Relaxed surfaces of Cu2GaHg (P4/nmm)

Miller indices refer to the conventional cell with roughly a = 3.0 Å, c = 12.9 Å. A slab's termination, or an adsorbate's site, needn't be the most stable one. Unless it was free, the lattice is the bulk crystal's, which may come from another functional.

A (001) slab (4 Cu, 2 Ga and 2 Hg atoms), relaxed in r2SCAN:
8
Lattice="3.0843 0 0 0 3.0843 0 0 0 24.4064" pbc="T T F"
Hg 2.313 2.313 6.941
Cu 0.771 0.771 8.861
Ga 2.313 2.313 10.189
Cu 0.771 0.771 11.587
Cu 2.313 2.313 12.82
Ga 0.771 0.771 14.218
Cu 2.313 2.313 15.545
Hg 0.771 0.771 17.465
